Relaxed structures from a DFT study of one Sn atom on free-standing monolayer h-BN with a divacancy

They can include metastable forms and reference structures, such as a clean host or a free molecule. Learned potentials proposed many of the starting structures, and made any amorphous part.

A slab (B35N35Sn), relaxed in r2SCAN+rVV10:
71
Lattice="14.9964 0 0 -7.4982 12.9873 0 0 0 14" pbc="T T F"
B 1.872 4.682 6.116
N -0.623 6.128 6.13
N 1.88 6.126 6.061
N 4.379 6.129 6.117
B 0.628 6.847 6.077
B 3.129 6.851 6.074
N -1.868 8.291 6.134
N 0.631 8.293 6.069
N 3.132 8.295 6.068
B -0.617 9.013 6.109
B 1.882 9.019 6.082
B 4.379 9.024 6.127
N -0.617 10.458 6.135
N 1.879 10.461 6.138
B 4.375 0.352 6.229
B 6.876 0.359 6.22
N 4.36 1.788 6.214
N 6.87 1.802 6.244
B 3.097 2.484 6.216
B 5.618 2.52 6.215
N 3.113 3.937 6.153
N 0.629 3.971 6.187
N 5.62 3.963 6.198
B -0.628 4.685 6.225
B 4.367 4.677 6.151
B 6.872 4.69 6.227
N -3.124 6.132 6.216
N 6.876 6.138 6.203
N 9.372 6.136 6.249
B -1.871 6.847 6.157
B 5.631 6.866 6.157
B 8.125 6.861 6.223
B 10.625 6.852 6.223
N -4.37 8.3 6.207
N 5.644 8.322 6.164
N 8.129 8.316 6.226
B -3.113 9.008 6.177
B 9.38 9.021 6.238
B 6.895 9.062 6.228
N -3.108 10.452 6.193
N 4.373 10.456 6.2
B -4.342 11.165 6.247
B -1.86 11.178 6.176
B 0.633 11.183 6.161
B 3.127 11.187 6.236
N -1.875 12.621 6.201
N 0.625 12.626 6.218
B 1.854 0.268 6.326
B 9.375 0.36 6.318
N 1.825 1.727 6.309
B 8.126 2.524 6.302
N 8.12 3.969 6.287
B 9.375 4.687 6.304
B 11.873 4.688 6.314
N -5.606 10.475 6.276
N 6.915 10.543 6.32
B 8.193 11.247 6.333
N -4.377 12.604 6.269
N 9.374 1.804 6.382
B 0.602 2.547 6.443
N -1.878 3.973 6.358
N 10.622 3.967 6.381
N 3.118 12.626 6.366
B 10.634 2.518 6.481
B 5.593 11.192 6.453
B 11.865 0.338 6.649
B 13.138 2.542 6.645
N 11.875 1.802 6.674
N -0.588 1.933 6.859
N 5.53 12.531 6.865
Sn 14.69 0.179 7.939
